Relaxed structures: P21/c Ba3As14(010) on Pna21 MgGeN2(100)

1 cell of Ba3As14(010) on 2 of MgGeN2(100), with [100] along [010]; the film is strained by +2.5% and −4.2% in the plane and +1.5% along its normal. The learned potential PET-MAD placed the film on the substrate, for up to three pairs of terminations. DFT then relaxed up to 6 Å on each side of the interface, with the rest of the substrate held and the rest of the film rigid, and the same atoms of each slab alone.

The interface (56 As, 12 Ba, 28 Ge, 28 Mg and 56 N atoms), relaxed in r2SCAN+rVV10:
180
Lattice="0 6.5931 0 -10.3235 0 0 0 0 60.48" pbc="T T F"
N -9.832 5.69 6.562
N -4.67 5.69 6.562
Mg -7.842 5.778 6.657
Mg -2.68 5.778 6.657
N -9.634 2.592 6.856
N -4.472 2.592 6.856
Ge -7.901 2.523 7.084
Ge -2.739 2.523 7.084
N -7.032 4.041 7.418
N -1.87 4.041 7.418
Ge -10.307 4.23 7.445
Ge -5.145 4.23 7.445
Mg -5.166 0.777 7.5
Mg -0.004 0.777 7.5
N -7.243 0.938 7.649
N -2.082 0.938 7.649
N -9.85 4.229 9.314
N -4.688 4.229 9.314
Mg -7.743 4.145 9.442
Mg -2.581 4.145 9.442
N -9.638 0.701 9.524
N -4.476 0.701 9.524
Ge -7.796 0.809 9.488
Ge -2.635 0.809 9.488
N -7.042 5.895 10.198
N -1.88 5.895 10.198
Mg -5.163 2.481 10.309
Mg -0.001 2.481 10.309
Ge -5.18 5.75 10.255
Ge -0.018 5.75 10.255
N -7.261 2.346 10.395
N -2.099 2.346 10.395
N -9.835 5.648 12.051
N -4.673 5.648 12.051
Mg -7.743 5.781 12.134
Mg -2.581 5.781 12.134
Ge -7.783 2.467 12.196
Ge -2.621 2.467 12.196
N -9.642 2.59 12.271
N -4.48 2.59 12.271
N -7.061 4.004 12.931
N -1.9 4.004 12.931
Ge -5.202 4.126 13.006
Ge -0.04 4.126 13.006
Mg -5.162 0.812 13.068
Mg 0 0.812 13.068
N -7.254 0.945 13.151
N -2.093 0.945 13.151
N -9.835 4.242 14.796
N -4.673 4.242 14.796
Ge -7.783 0.83 14.941
Ge -2.621 0.83 14.941
Mg -7.743 4.109 14.879
Mg -2.581 4.109 14.879
N -9.642 0.707 15.016
N -4.48 0.707 15.016
N -7.061 5.886 15.676
N -1.9 5.886 15.676
Mg -5.162 2.484 15.813
Mg 0 2.484 15.813
Ge -5.202 5.763 15.751
Ge -0.04 5.763 15.751
N -7.254 2.351 15.896
N -2.093 2.351 15.896
N -9.835 5.648 17.541
N -4.673 5.648 17.541
Mg -7.743 5.781 17.625
Mg -2.581 5.781 17.625
Ge -7.783 2.467 17.686
Ge -2.621 2.467 17.686
N -9.642 2.59 17.762
N -4.48 2.59 17.762
N -7.061 4.004 18.421
N -1.9 4.004 18.421
Ge -5.202 4.126 18.496
Ge -0.04 4.126 18.496
Mg -5.162 0.812 18.558
Mg 0 0.812 18.558
N -7.254 0.945 18.641
N -2.093 0.945 18.641
N -9.831 4.241 20.288
N -4.674 4.236 20.279
Ge -2.619 0.818 20.416
Mg -7.737 4.099 20.393
Mg -2.572 4.081 20.373
N -9.64 0.73 20.527
N -4.481 0.725 20.486
Ge -7.777 0.852 20.46
N -1.888 5.871 21.119
Ge -5.214 5.776 21.179
Ge -0.037 5.77 21.214
N -7.067 5.892 21.166
Mg -5.176 2.488 21.316
N -2.087 2.309 21.385
Mg -10.3 2.506 21.355
N -7.272 2.356 21.469
N -4.664 5.669 22.936
N -9.8 5.637 23.005
Mg -2.596 5.734 23.044
Ge -2.6 2.424 23.18
Mg -7.712 5.736 23.16
N -4.455 2.526 23.311
Ge -7.72 2.456 23.358
N -9.6 2.65 23.394
N -1.912 3.982 23.748
Mg -5.337 0.784 23.928
Ge -0.146 4.174 23.939
Mg -10.149 0.8 23.98
N -1.939 0.857 24.03
N -6.961 4.016 23.987
Ge -5.135 4.147 23.952
N -7.368 0.879 24.285
As -2.336 0.453 25.795
As -4.351 5.424 25.911
As -0.372 5.463 26.254
Ba -7.277 6.553 26.85
As -3.775 3.551 27.278
As -1.451 4.062 27.927
As -4.263 0.459 28.704
Ba -0.964 0.944 29.225
As -7.801 3.752 29.173
As -3.471 4.998 29.372
As -7.872 1.492 29.921
As -9.667 4.852 30.339
As -7.315 5.095 31.239
Ba -4.75 2.281 31.352
As -0.443 3.234 31.709
As -2.168 0.23 32.229
As -8.82 1.832 32.169
As -7.336 3.518 33.043
As -3.653 5.13 33.096
As -5.606 6.526 33.561
Ba -9.903 5.568 33.958
As -2.215 1.777 34.065
As -4.549 1.522 34.984
As -2.611 4.767 35.285
As -2.649 0.417 36.117
As -9.23 1.768 36.098
Ba -5.926 4.394 36.108
As -9.248 4.016 36.924
As -7.325 0.658 37.228
As -9.655 0.422 38.163
Ba -1.952 3.21 38.258
As -6.252 2.243 38.64
As -8.193 3.651 39.103
As -4.529 5.259 39.163
As -3.037 0.352 40.042
As -9.682 1.977 39.992
As -1.089 5.544 40.508
Ba -7.116 6.508 40.892
As -4.49 3.711 40.998
As -2.16 3.959 41.926
As -4.093 0.718 42.223
Ba -0.768 1.099 43.045
As -7.812 3.712 43.036
As -4.064 5.065 43.058
As -7.772 1.466 43.867
As -9.713 4.816 44.163
As -7.373 5.065 45.088
Ba -4.743 2.27 45.197
As -0.443 3.234 45.594
As -2.168 0.23 46.114
As -8.82 1.832 46.053
As -7.336 3.518 46.928
As -3.653 5.13 46.98
As -5.606 6.526 47.446
Ba -9.903 5.568 47.842
As -2.203 1.796 47.934
As -4.556 1.544 48.834
As -2.657 4.754 49.179
Ba -5.978 4.385 49.894
As -2.669 0.396 49.961
As -9.045 1.67 50.078
As -9.085 3.97 50.73
As -7.167 0.678 51.406
Ba -1.577 2.924 51.768
As -9.468 0.471 52.313
As -6.13 2.442 52.576
As -8.107 3.789 52.995
As -9.645 2.16 53.936

The strained slab of P21/c Ba3As14(010) alone (56 As and 12 Ba atoms), relaxed in r2SCAN+rVV10:
68
Lattice="0 6.5931 0 -10.3235 0 0 0 0 43.2" pbc="T T F"
As -4.466 5.434 7.208
As -2.986 0.51 8.137
As -1.021 5.754 8.536
As -4.306 3.767 8.865
Ba -6.737 6.208 9.348
As -2.017 4.021 9.782
As -3.97 0.7 10.432
As -3.897 5.003 11.12
Ba -0.858 1.09 11.226
As -7.871 3.687 11.219
As -7.843 1.45 12
As -9.754 4.815 12.317
Ba -4.75 2.309 13.3
As -7.404 5.076 13.254
As -0.478 3.232 13.734
As -8.855 1.83 14.194
As -2.203 0.227 14.254
As -7.372 3.515 15.068
As -3.689 5.128 15.121
As -5.642 6.524 15.586
Ba -9.938 5.566 15.983
As -2.25 1.774 16.09
As -4.585 1.52 17.009
As -2.647 4.764 17.31
As -2.685 0.415 18.142
As -9.266 1.766 18.123
Ba -5.962 4.392 18.133
As -9.283 4.014 18.949
As -7.361 0.656 19.253
As -9.691 0.42 20.188
Ba -1.988 3.208 20.283
As -6.287 2.24 20.665
As -8.229 3.648 21.128
As -4.565 5.257 21.188
As -9.718 1.974 22.017
As -3.072 0.35 22.067
As -1.125 5.542 22.533
Ba -7.152 6.506 22.917
As -4.525 3.709 23.023
As -2.196 3.956 23.951
As -4.129 0.716 24.248
Ba -0.803 1.097 25.07
As -7.848 3.71 25.061
As -4.099 5.063 25.084
As -7.807 1.464 25.893
As -9.749 4.814 26.188
As -7.409 5.062 27.113
Ba -4.779 2.268 27.222
As -0.478 3.232 27.619
As -2.203 0.227 28.139
As -8.855 1.83 28.078
As -7.372 3.515 28.953
As -3.689 5.128 29.005
As -5.642 6.524 29.471
Ba -9.938 5.566 29.867
As -2.239 1.794 29.959
As -4.591 1.542 30.859
As -2.693 4.752 31.204
Ba -6.013 4.383 31.919
As -2.705 0.394 31.986
As -9.081 1.668 32.103
As -9.12 3.968 32.755
As -7.203 0.676 33.431
Ba -1.613 2.922 33.793
As -9.504 0.469 34.339
As -6.165 2.439 34.602
As -8.143 3.787 35.02
As -9.681 2.158 35.961
